Relaxed structures from a DFT study of these cases:
- MoCl5 adsorbed on a full inhibitor layer of butylsilane (bound by SiH3(nBu) + H* → SiC4H11* + H2; 2.7 per nm²) on amorphous Al2O3 with 7.2 OH per nm²
- the reaction O-[C4H11Si]* + MoCl5 → O-MoCl4* + [C4H11Si]Cl at a full inhibitor layer of butylsilane (bound by SiH3(nBu) + H* → SiC4H11* + H2; 2.7 per nm²) on amorphous Al2O3 with 7.2 OH per nm²
- the reaction MoCl5 → MoCl4* + Cl* at a full inhibitor layer of butylsilane (bound by SiH3(nBu) + H* → SiC4H11* + H2; 2.7 per nm²) on amorphous Al2O3 with 7.2 OH per nm²
- the reaction O-H* + MoCl5 → O-MoCl4* + HCl at a full inhibitor layer of butylsilane (bound by SiH3(nBu) + H* → SiC4H11* + H2; 2.7 per nm²) on amorphous Al2O3 with 7.2 OH per nm²
- MoCl5 adsorbed on a full inhibitor layer of butylsilane (bound by SiH3(nBu) + H* → SiC4H11* + H2; 2.7 per nm²), less one molecule per cell, on amorphous Al2O3 with 7.2 OH per nm²
- the reaction MoCl5 → MoCl4* + Cl* at a full inhibitor layer of butylsilane (bound by SiH3(nBu) + H* → SiC4H11* + H2; 2.7 per nm²), less one molecule per cell, on amorphous Al2O3 with 7.2 OH per nm²
- the reaction O-H* + MoCl5 → O-MoCl4* + HCl at a full inhibitor layer of butylsilane (bound by SiH3(nBu) + H* → SiC4H11* + H2; 2.7 per nm²), less one molecule per cell, on amorphous Al2O3 with 7.2 OH per nm²
- the reaction [C4H10Si]H* + MoCl5 → [C4H10Si]MoCl4* + HCl at a full inhibitor layer of butylsilane (bound by SiH3(nBu) + H* → SiC4H11* + H2; 2.7 per nm²), less one molecule per cell, on amorphous Al2O3 with 7.2 OH per nm²

They can include metastable forms and reference structures, such as a clean host or a free molecule. Learned potentials proposed many of the starting structures, and made any amorphous part.

A slab (Al36C12H44O61Si3), relaxed in r2SCAN+rVV10 with the first 52 atoms held:
156
Lattice="10.3634 0 0 -0.0736 10.699 0 0 0 32.5" pbc="T T F"
H 0.559 4.656 6
H 9.607 0.713 6.199
H 5.632 10.403 6.731
O 0.467 5.129 6.829
O 9.748 10.666 6.761
H 9.216 6.821 7.071
O 5.081 10.394 7.52
H 5.85 3.325 7.611
H 1.074 0.032 7.696
O 8.667 6.339 7.703
O 9.895 2.857 7.856
O 7.309 9.059 7.923
O 7.394 1.112 8.008
O 5.21 2.731 8.013
O 2.407 3.369 8.13
Al 9.449 4.684 8.081
Al 1.776 5.05 8.104
O 2.843 6.349 8.106
Al 8.641 10.293 8.097
O 1.708 0.529 8.281
Al 1.059 2.227 8.485
Al 5.694 1.061 8.626
O 7.882 4.029 8.639
O 9.609 8.793 8.656
Al 8.473 2.212 8.85
Al 5.698 9.097 8.78
Al 8.071 7.672 8.858
O 3.776 9.044 9.201
Al 3.864 3.176 9.336
O 0.419 4.942 9.326
O 9.387 0.712 9.424
Al 3.141 7.388 9.432
O 4.031 1.361 9.509
O 6.329 7.542 9.528
Al 2.936 10.63 9.5
O 5.972 10.427 9.972
Al 6.879 4.149 10.114
O 0.801 2.328 10.245
O 5.134 4.168 10.174
Al 10.305 8.272 10.16
O 1.593 7.613 10.329
O 9.011 7.104 10.36
O 7.605 2.534 10.503
O 2.728 4.054 10.619
Al 0.226 0.58 10.739
O 4.096 6.629 10.674
Al 0.954 4.024 10.781
O 1.936 10.629 10.955
O 7.274 5.504 11.122
Al 5.875 6.843 11.183
O 9.971 9.604 11.252
Al 4.009 4.947 11.604
Al 5.895 10.12 11.64
Al 8.887 5.934 11.701
O 10.05 4.549 11.951
Al 8.017 1.819 12.089
Al 1.987 7.271 12.085
O 9.743 1.324 12.207
O 6.377 8.447 12.192
O 4.392 10.524 12.488
O 6.888 0.557 12.579
O 2.471 5.651 12.564
O 5.237 5.971 12.62
O 0.266 7.435 12.676
Al 2.556 10.389 12.701
O 4.515 3.568 12.765
Al 10.082 9.135 12.899
O 2.737 8.526 13.074
O 7.635 3.122 13.187
O 2.297 1.434 13.294
O 8.604 5.93 13.513
O 0.88 10.218 13.537
Al 0.4 1.197 13.704
Al 3.48 2.589 13.812
Al 6.01 3.332 13.781
Al 9.664 4.365 13.805
Al 7.056 8.505 13.874
Al 5.325 0.242 14.032
O 8.806 8.633 13.972
O 0.285 2.908 14.333
Al 2.26 5.366 14.311
Al 5.129 6.139 14.324
O 5.055 1.915 14.496
O 0.539 5.51 14.525
Al 9.965 7.044 14.457
H 1.24 3.255 14.638
O 2.596 3.736 14.766
O 6.487 7.145 14.814
O 6.578 9.987 14.784
O 9.385 0.9 14.899
O 6.043 4.711 14.915
O 3.494 6.569 14.864
Al 2.83 8.333 14.949
O 3.784 10.053 14.873
Al 7.639 5.623 15.112
O 0.986 8.032 15.208
O 8.661 4.14 15.355
Al 8.012 10.664 15.643
Al 9.185 2.504 15.822
H 3.628 10.373 15.775
O 8.863 6.753 15.936
H 0.901 8.16 16.164
O 7.613 1.592 16.332
H 8.542 7.591 16.316
H 2.008 1.199 16.547
O 2.97 8.483 16.707
O 8.427 9.489 16.835
H 6.984 1.846 17.01
O 10.247 2.469 17.171
H 3.187 3.619 17.16
H 0.996 4.946 17.246
H 4.686 5.914 17.308
H 6.055 8.042 17.345
H 5.884 3.636 17.479
Si 1.374 2.039 17.634
H 7.203 5.793 17.558
C 2.466 3.53 17.976
Si 3.839 8.803 18.024
H 4.285 10.244 17.984
C 1.657 4.825 18.114
H 2.325 5.696 18.115
C 5.201 6.255 18.215
C 5.391 7.773 18.176
H 0.113 9.362 18.344
C 6.365 3.987 18.399
C 6.518 5.5 18.368
Si 8.988 9.492 18.377
H 7.339 3.499 18.508
H 9.652 6.172 18.594
H 1.286 1.157 18.833
H 8.923 1.2 18.757
H 3.043 3.352 18.892
H 4.54 5.978 19.046
H 5.911 8.102 19.086
H 8.447 8.29 19.064
H 5.739 3.673 19.238
H 2.999 8.633 19.244
C 8.567 0.326 19.314
H 7.47 0.387 19.336
H 7.025 5.844 19.276
H 0.16 3.964 19.391
C 0.805 4.851 19.377
C 10.312 6.102 19.463
H 0.569 7.002 19.475
H 1.456 4.773 20.255
H 9.688 6.116 20.359
H 10.212 0.256 20.712
C 9.123 0.377 20.74
H 9.153 2.518 20.832
H 8.663 10.236 21.329
C 8.795 1.687 21.45
H 7.706 1.798 21.511
H 0.132 1.686 22.789
C 9.408 1.778 22.839
H 9.176 2.729 23.321
H 9.039 0.978 23.485

A slab (Al36C12H44O61Si3), relaxed in r2SCAN+rVV10 with the first 52 atoms held:
156
Lattice="10.3634 0 0 -0.0736 10.699 0 0 0 32.5" pbc="T T F"
H 0.559 4.656 6
H 9.607 0.713 6.199
H 5.632 10.403 6.731
O 0.467 5.129 6.829
O 9.748 10.666 6.761
H 9.216 6.821 7.071
O 5.081 10.394 7.52
H 5.85 3.325 7.611
H 1.074 0.032 7.696
O 8.667 6.339 7.703
O 9.895 2.857 7.856
O 7.309 9.059 7.923
O 7.394 1.112 8.008
O 5.21 2.731 8.013
O 2.407 3.369 8.13
Al 9.449 4.684 8.081
Al 1.776 5.05 8.104
O 2.843 6.349 8.106
Al 8.641 10.293 8.097
O 1.708 0.529 8.281
Al 1.059 2.227 8.485
Al 5.694 1.061 8.626
O 7.882 4.029 8.639
O 9.609 8.793 8.656
Al 8.473 2.212 8.85
Al 5.698 9.097 8.78
Al 8.071 7.672 8.858
O 3.776 9.044 9.201
Al 3.864 3.176 9.336
O 0.419 4.942 9.326
O 9.387 0.712 9.424
Al 3.141 7.388 9.432
O 4.031 1.361 9.509
O 6.329 7.542 9.528
Al 2.936 10.63 9.5
O 5.972 10.427 9.972
Al 6.879 4.149 10.114
O 0.801 2.328 10.245
O 5.134 4.168 10.174
Al 10.305 8.272 10.16
O 1.593 7.613 10.329
O 9.011 7.104 10.36
O 7.605 2.534 10.503
O 2.728 4.054 10.619
Al 0.226 0.58 10.739
O 4.096 6.629 10.674
Al 0.954 4.024 10.781
O 1.936 10.629 10.955
O 7.274 5.504 11.122
Al 5.875 6.843 11.183
O 9.971 9.604 11.252
Al 4.009 4.947 11.604
Al 5.88 10.12 11.638
Al 8.892 5.924 11.703
O 10.071 4.553 11.959
Al 8.004 1.816 12.093
Al 1.995 7.278 12.081
O 9.726 1.315 12.2
O 6.371 8.455 12.194
O 4.381 10.549 12.487
O 6.871 0.55 12.586
O 2.477 5.653 12.57
O 5.236 5.976 12.62
O 0.29 7.446 12.684
Al 2.548 10.403 12.69
O 4.495 3.599 12.797
Al 10.097 9.146 12.904
O 2.751 8.536 13.064
O 7.6 3.117 13.175
O 2.292 1.449 13.287
O 8.634 5.932 13.509
O 0.889 10.242 13.533
Al 0.367 1.227 13.715
Al 3.505 2.551 13.782
Al 6.009 3.346 13.804
Al 9.714 4.352 13.835
Al 7.075 8.524 13.872
Al 5.358 0.244 14.025
O 8.825 8.621 13.969
Al 2.264 5.403 14.308
Al 5.148 6.159 14.325
O 0.219 2.885 14.376
O 5.055 1.917 14.49
Al 9.972 7.055 14.46
O 0.562 5.526 14.555
H 1.63 3.345 14.832
O 2.588 3.717 14.786
O 6.51 7.155 14.795
O 6.602 9.994 14.799
O 9.392 0.843 14.924
O 6.039 4.728 14.925
O 3.504 6.564 14.867
Al 2.854 8.354 14.929
O 3.843 10.041 14.875
Al 7.654 5.625 15.087
O 1.016 8.048 15.212
O 8.649 4.157 15.348
Al 8.01 10.677 15.695
Al 9.234 2.513 15.769
H 3.82 10.158 15.839
O 8.856 6.758 15.939
H 0.876 8.236 16.155
O 7.604 1.622 16.305
H 8.493 7.597 16.274
O 3.124 8.543 16.679
O 8.408 9.49 16.882
H 7.046 1.886 17.038
O 10.125 2.479 17.238
H 1.533 4.303 17.507
H 4.953 6.935 17.513
H 0.289 8.704 17.797
Si 3.663 7.606 17.886
H 2.166 2.039 17.991
Si 1.028 3.016 18.076
H 2.675 6.527 18.179
Si 9.312 9.232 18.215
H 8.174 7.119 18.672
H 9.559 10.496 18.962
H 4.653 9.428 19.182
C 8.5 7.955 19.302
H 2.145 9.811 19.265
C 3.946 8.624 19.426
H 3.11 4.483 19.565
H 7.586 8.39 19.725
C 0.589 3.236 19.884
H 10.299 4.113 19.974
H 10.28 6.94 19.98
C 2.665 9.211 20.021
H 10.336 2.372 20.162
H 4.451 7.996 20.171
H 1.981 8.395 20.281
C 9.406 7.435 20.42
H 2.027 5.48 20.5
C 2.655 4.583 20.557
H 2.396 2.467 20.791
C 1.777 3.37 20.842
H 8.33 5.613 20.782
H 3.588 0.238 20.979
H 9.8 8.276 21.006
H 1.05 0.372 21.159
C 2.898 10.074 21.257
H 4.371 5.644 21.373
C 8.707 6.462 21.363
C 3.742 4.782 21.603
H 4.392 3.905 21.666
H 7.826 6.952 21.793
H 1.417 3.426 21.877
C 1.596 10.544 21.89
H 3.483 9.506 21.99
H 0.136 5.466 22.065
H 1.017 9.694 22.26
C 9.619 5.968 22.476
H 3.307 4.939 22.593
H 1.844 0.522 22.728
H 9.11 5.26 23.132
H 9.972 6.8 23.09

A slab (Al36C12Cl5H44MoO61Si3, net moment 1 μB), relaxed in r2SCAN+rVV10 with the first 52 atoms held:
162
Lattice="10.3634 0 0 -0.0736 10.699 0 0 0 30" pbc="T T F"
H 0.559 4.656 6
H 9.607 0.713 6.199
H 5.632 10.403 6.731
O 0.467 5.129 6.829
O 9.748 10.666 6.761
H 9.216 6.821 7.071
O 5.081 10.394 7.52
H 5.85 3.325 7.611
H 1.074 0.032 7.696
O 8.667 6.339 7.703
O 9.895 2.857 7.856
O 7.309 9.059 7.923
O 7.394 1.112 8.008
O 5.21 2.731 8.013
O 2.407 3.369 8.13
Al 9.449 4.684 8.081
Al 1.776 5.05 8.104
O 2.843 6.349 8.106
Al 8.641 10.293 8.097
O 1.708 0.529 8.281
Al 1.059 2.227 8.485
Al 5.694 1.061 8.626
O 7.882 4.029 8.639
O 9.609 8.793 8.656
Al 8.473 2.212 8.85
Al 5.698 9.097 8.78
Al 8.071 7.672 8.858
O 3.776 9.044 9.201
Al 3.864 3.176 9.336
O 0.419 4.942 9.326
O 9.387 0.712 9.424
Al 3.141 7.388 9.432
O 4.031 1.361 9.509
O 6.329 7.542 9.528
Al 2.936 10.63 9.5
O 5.972 10.427 9.972
Al 6.879 4.149 10.114
O 0.801 2.328 10.245
O 5.134 4.168 10.174
Al 10.305 8.272 10.16
O 1.593 7.613 10.329
O 9.011 7.104 10.36
O 7.605 2.534 10.503
O 2.728 4.054 10.619
Al 0.226 0.58 10.739
O 4.096 6.629 10.674
Al 0.954 4.024 10.781
O 1.936 10.629 10.955
O 7.274 5.504 11.122
Al 5.875 6.843 11.183
O 9.971 9.604 11.252
Al 4.009 4.947 11.604
Al 5.881 10.117 11.639
Al 8.882 5.939 11.691
O 10.06 4.588 11.91
Al 7.994 1.829 12.098
Al 2.01 7.272 12.087
O 9.694 1.264 12.218
O 6.39 8.45 12.188
O 4.387 10.531 12.503
O 6.855 0.57 12.581
O 2.492 5.641 12.579
O 5.245 5.976 12.623
O 0.309 7.446 12.682
Al 2.552 10.411 12.699
O 4.47 3.614 12.823
Al 10.116 9.142 12.898
O 7.599 3.158 13.148
O 2.734 8.552 13.076
O 2.322 1.433 13.334
O 8.645 5.942 13.499
O 0.855 10.269 13.573
Al 0.363 1.254 13.714
Al 9.711 4.377 13.748
Al 3.515 2.552 13.839
Al 6.013 3.357 13.792
Al 7.112 8.498 13.86
Al 5.408 0.234 14.025
O 8.857 8.617 13.966
O 0.21 2.926 14.146
Al 2.295 5.364 14.318
Al 5.183 6.15 14.333
O 5.094 1.91 14.476
O 0.596 5.52 14.536
Al 10.013 7.051 14.457
O 6.543 7.148 14.809
O 6.688 9.983 14.759
O 2.778 3.759 14.95
O 6.093 4.723 14.928
O 3.531 6.565 14.861
Al 2.887 8.344 14.942
O 3.944 9.981 14.914
Al 7.709 5.617 15.113
O 9.336 1.042 15.215
O 1.042 8.055 15.213
O 8.774 4.174 15.355
H 2.088 3.35 15.583
Al 9.758 2.741 15.819
Al 8.045 10.591 15.778
O 8.922 6.746 15.933
H 3.972 10.079 15.881
H 0.878 8.294 16.135
H 8.626 7.614 16.283
O 1.049 2.597 16.529
H 3.932 1.641 16.743
O 3.119 8.509 16.707
O 8.646 9.298 16.775
H 1.371 0.12 17.069
Cl 6.794 0.995 17.207
Si 1.652 1.495 17.584
O 9.002 2.796 17.608
H 4.919 6.886 17.577
C 3.489 1.743 17.741
H 8.305 2.084 17.685
H 3.309 3.905 17.904
Si 3.598 7.524 17.893
H 2.624 6.398 18.048
H 4.939 3.308 18.077
Cl 7.067 5.07 18.088
H 3.915 0.922 18.332
C 3.9 3.093 18.347
Si 9.067 9.253 18.359
H 10.189 8.274 18.475
Cl 0.492 4.833 18.625
H 9.564 10.588 18.794
H 0.985 1.627 18.909
Mo 8.807 4.108 19.079
H 6.797 9.393 19.209
H 1.951 9.633 19.194
H 7.361 7.734 19.288
H 4.481 9.261 19.34
C 3.745 8.461 19.5
C 7.659 8.773 19.479
C 3.759 3.131 19.865
C 2.431 9.065 20.001
H 2.747 2.817 20.148
H 3.334 5.244 20.092
H 5.049 4.85 20.192
H 4.437 2.384 20.298
H 4.182 7.808 20.265
H 1.727 8.261 20.251
Cl 8.467 2.334 20.406
C 4.048 4.503 20.46
H 3.351 0.101 20.938
H 0.83 0.374 20.928
Cl 8.677 5.502 20.9
C 7.997 8.961 20.96
H 8.277 10.005 21.146
H 8.88 8.365 21.219
C 2.605 9.977 21.211
H 3.982 4.49 21.55
H 6.545 7.549 21.673
H 5.986 9.21 21.675
C 1.283 10.535 21.721
C 6.853 8.578 21.894
H 3.112 9.422 22.009
H 0.626 9.732 22.064
H 1.503 0.526 22.554
C 7.233 8.702 23.362
H 8.072 8.044 23.603
H 7.535 9.724 23.604
H 6.403 8.436 24.018

A slab (Al36C12Cl5H44MoO61Si3, net moment 1 μB), relaxed in r2SCAN+rVV10 with the first 52 atoms held:
162
Lattice="10.3634 0 0 -0.0736 10.699 0 0 0 30" pbc="T T F"
H 0.559 4.656 6
H 9.607 0.713 6.199
H 5.632 10.403 6.731
O 0.467 5.129 6.829
O 9.748 10.666 6.761
H 9.216 6.821 7.071
O 5.081 10.394 7.52
H 5.85 3.325 7.611
H 1.074 0.032 7.696
O 8.667 6.339 7.703
O 9.895 2.857 7.856
O 7.309 9.059 7.923
O 7.394 1.112 8.008
O 5.21 2.731 8.013
O 2.407 3.369 8.13
Al 9.449 4.684 8.081
Al 1.776 5.05 8.104
O 2.843 6.349 8.106
Al 8.641 10.293 8.097
O 1.708 0.529 8.281
Al 1.059 2.227 8.485
Al 5.694 1.061 8.626
O 7.882 4.029 8.639
O 9.609 8.793 8.656
Al 8.473 2.212 8.85
Al 5.698 9.097 8.78
Al 8.071 7.672 8.858
O 3.776 9.044 9.201
Al 3.864 3.176 9.336
O 0.419 4.942 9.326
O 9.387 0.712 9.424
Al 3.141 7.388 9.432
O 4.031 1.361 9.509
O 6.329 7.542 9.528
Al 2.936 10.63 9.5
O 5.972 10.427 9.972
Al 6.879 4.149 10.114
O 0.801 2.328 10.245
O 5.134 4.168 10.174
Al 10.305 8.272 10.16
O 1.593 7.613 10.329
O 9.011 7.104 10.36
O 7.605 2.534 10.503
O 2.728 4.054 10.619
Al 0.226 0.58 10.739
O 4.096 6.629 10.674
Al 0.954 4.024 10.781
O 1.936 10.629 10.955
O 7.274 5.504 11.122
Al 5.875 6.843 11.183
O 9.971 9.604 11.252
Al 4.009 4.947 11.604
Al 5.875 10.119 11.639
Al 8.886 5.932 11.694
O 10.059 4.57 11.919
Al 7.991 1.829 12.097
Al 2.01 7.277 12.082
O 9.693 1.269 12.222
O 6.381 8.453 12.187
O 4.381 10.537 12.501
O 6.85 0.572 12.58
O 2.486 5.644 12.567
O 5.241 5.974 12.623
O 0.309 7.438 12.677
Al 2.547 10.411 12.701
O 4.478 3.608 12.809
Al 10.113 9.135 12.896
O 2.729 8.555 13.075
O 7.605 3.157 13.154
O 2.31 1.433 13.326
O 8.641 5.923 13.501
O 0.845 10.264 13.584
Al 0.346 1.247 13.725
Al 3.517 2.545 13.812
Al 6.014 3.356 13.794
Al 9.696 4.351 13.766
Al 7.107 8.502 13.858
O 8.852 8.593 13.946
Al 5.399 0.235 14.028
O 0.212 2.91 14.201
Al 2.281 5.379 14.3
Al 5.176 6.149 14.334
O 5.085 1.912 14.473
O 0.582 5.506 14.536
Al 10.001 7.042 14.451
O 6.535 7.148 14.798
O 6.681 9.986 14.76
O 2.773 3.766 14.907
O 6.083 4.721 14.931
O 3.522 6.563 14.853
Al 2.885 8.341 14.945
O 3.931 9.991 14.908
Al 7.696 5.611 15.108
O 9.318 1.043 15.243
O 1.049 8.028 15.216
O 8.749 4.161 15.371
H 2.063 3.387 15.512
Al 7.996 10.623 15.815
Al 9.731 2.732 15.867
O 8.891 6.753 15.924
H 3.969 10.077 15.876
H 0.91 8.168 16.168
H 8.577 7.617 16.267
O 1.033 2.715 16.615
O 3.148 8.509 16.705
O 8.635 9.313 16.759
Cl 6.689 0.998 17.205
H 4.96 6.827 17.439
H 8.095 2.299 17.62
O 8.989 2.73 17.627
H 3.073 4.541 17.622
H 4.123 3.144 17.791
H 0.376 8.381 17.838
Si 3.746 7.587 17.894
Si 1.779 2.538 18.027
Si 9.573 9.285 18.096
C 3.25 3.649 18.23
Cl 0.016 5.337 18.19
H 2.732 6.569 18.302
H 10.137 10.64 18.336
H 1.994 1.119 18.386
H 0.828 2.977 19.202
H 4.904 9.357 19.155
Mo 9.381 3.672 19.35
H 8.151 7.72 19.316
Cl 7.253 4.445 19.397
C 4.179 8.574 19.413
H 2.474 9.889 19.397
C 8.65 8.661 19.583
C 3.54 4.043 19.683
H 4.347 4.783 19.701
H 7.849 9.377 19.807
H 4.774 2.332 20.085
H 2.663 4.542 20.114
H 4.698 7.891 20.098
C 2.949 9.187 20.09
H 2.208 8.4 20.276
Cl 9.209 1.66 20.4
H 3.103 2.126 20.569
C 3.927 2.851 20.551
H 10.28 7.671 20.598
C 9.544 8.457 20.808
H 10.123 9.369 21.007
H 4.029 10.645 21.249
Cl 9.993 4.653 21.345
C 3.243 9.899 21.411
H 2.35 10.455 21.72
H 8.223 7.151 21.882
C 4.278 3.25 21.976
H 5.12 3.946 21.986
C 8.77 8.082 22.067
H 4.578 8.421 22.293
H 8.015 8.851 22.264
H 3.433 3.742 22.463
C 3.653 8.951 22.53
H 4.553 2.383 22.578
H 2.876 8.201 22.704
H 0.067 7.147 23.1
C 9.679 7.921 23.277
H 10.209 8.853 23.491
H 3.814 9.487 23.467
H 9.118 7.643 24.17

A slab (Al36C12H44O61Si3), relaxed in r2SCAN+rVV10 with the first 52 atoms held:
156
Lattice="10.3634 0 0 -0.0736 10.699 0 0 0 32.5" pbc="T T F"
H 0.559 4.656 6
H 9.607 0.713 6.199
H 5.632 10.403 6.731
O 0.467 5.129 6.829
O 9.748 10.666 6.761
H 9.216 6.821 7.071
O 5.081 10.394 7.52
H 5.85 3.325 7.611
H 1.074 0.032 7.696
O 8.667 6.339 7.703
O 9.895 2.857 7.856
O 7.309 9.059 7.923
O 7.394 1.112 8.008
O 5.21 2.731 8.013
O 2.407 3.369 8.13
Al 9.449 4.684 8.081
Al 1.776 5.05 8.104
O 2.843 6.349 8.106
Al 8.641 10.293 8.097
O 1.708 0.529 8.281
Al 1.059 2.227 8.485
Al 5.694 1.061 8.626
O 7.882 4.029 8.639
O 9.609 8.793 8.656
Al 8.473 2.212 8.85
Al 5.698 9.097 8.78
Al 8.071 7.672 8.858
O 3.776 9.044 9.201
Al 3.864 3.176 9.336
O 0.419 4.942 9.326
O 9.387 0.712 9.424
Al 3.141 7.388 9.432
O 4.031 1.361 9.509
O 6.329 7.542 9.528
Al 2.936 10.63 9.5
O 5.972 10.427 9.972
Al 6.879 4.149 10.114
O 0.801 2.328 10.245
O 5.134 4.168 10.174
Al 10.305 8.272 10.16
O 1.593 7.613 10.329
O 9.011 7.104 10.36
O 7.605 2.534 10.503
O 2.728 4.054 10.619
Al 0.226 0.58 10.739
O 4.096 6.629 10.674
Al 0.954 4.024 10.781
O 1.936 10.629 10.955
O 7.274 5.504 11.122
Al 5.875 6.843 11.183
O 9.971 9.604 11.252
Al 4.009 4.947 11.604
Al 5.882 10.121 11.639
Al 8.89 5.924 11.704
O 10.071 4.555 11.96
Al 8.005 1.817 12.094
Al 1.994 7.284 12.08
O 9.726 1.313 12.202
O 6.37 8.453 12.193
O 4.381 10.545 12.486
O 6.872 0.553 12.585
O 2.469 5.654 12.555
O 5.236 5.974 12.62
O 0.291 7.452 12.691
Al 2.546 10.403 12.697
O 4.491 3.601 12.802
Al 10.091 9.151 12.905
O 2.755 8.533 13.068
O 7.6 3.119 13.177
O 2.285 1.454 13.274
O 8.632 5.934 13.51
O 0.888 10.24 13.535
Al 0.368 1.224 13.72
Al 3.496 2.55 13.783
Al 6.007 3.343 13.805
Al 9.708 4.356 13.837
Al 7.069 8.523 13.872
Al 5.339 0.243 14.027
O 8.82 8.625 13.97
Al 2.257 5.403 14.287
Al 5.146 6.153 14.325
O 0.214 2.887 14.373
O 5.047 1.917 14.493
Al 9.973 7.063 14.464
O 0.56 5.532 14.557
H 1.607 3.341 14.805
O 2.569 3.719 14.772
O 6.505 7.153 14.795
O 6.582 9.992 14.794
O 9.387 0.838 14.925
O 6.038 4.724 14.929
O 3.498 6.552 14.856
Al 2.859 8.349 14.934
O 3.801 10.064 14.869
Al 7.652 5.628 15.09
O 1.018 8.058 15.222
O 8.651 4.164 15.355
Al 7.985 10.689 15.688
Al 9.226 2.514 15.768
H 3.741 10.24 15.823
O 8.854 6.768 15.937
H 0.873 8.299 16.151
O 7.591 1.642 16.285
H 8.491 7.603 16.281
H 1.996 1.318 16.654
O 3.166 8.501 16.675
O 8.354 9.502 16.889
H 7.023 1.91 17.01
O 10.158 2.476 17.22
H 4.687 2.697 17.29
H 2.509 4.166 17.254
H 4.931 6.781 17.444
Si 1.276 2.1 17.731
H 0.365 9.229 17.768
Si 3.746 7.593 17.883
C 2.267 3.625 18.174
Si 9.299 9.344 18.213
H 4.074 1.412 18.317
C 4.524 2.412 18.339
H 2.712 6.616 18.344
H 8.662 6.991 18.459
H 1.588 4.283 18.731
H 6.466 1.497 18.815
H 1.226 1.21 18.924
H 6.438 3.27 18.931
C 3.545 3.391 18.985
H 5.089 9.299 19.022
H 2.703 10.134 18.979
C 5.851 2.36 19.091
H 4.057 4.348 19.148
H 9.199 10.548 19.081
C 8.876 7.799 19.168
C 4.242 8.667 19.324
H 0.569 7.237 19.502
H 7.956 7.959 19.742
C 3.086 9.542 19.817
H 3.288 3.009 19.98
H 9.511 5.277 20.083
C 10.016 7.36 20.091
H 4.616 8.019 20.125
H 2.252 8.902 20.13
H 5.683 2.276 20.167
H 4.37 0.401 20.672
C 9.737 6.053 20.824
H 10.234 8.145 20.826
C 3.445 10.478 20.97
H 2.681 0.464 21.14
H 1.446 5.476 21.086
H 8.837 6.165 21.437
C 0.547 5.62 21.691
H 0.341 4.684 22.212
H 4.647 9.104 22.154
C 3.773 9.747 22.265
H 0.778 6.376 22.445
H 2.935 9.117 22.575
H 3.981 10.446 23.076
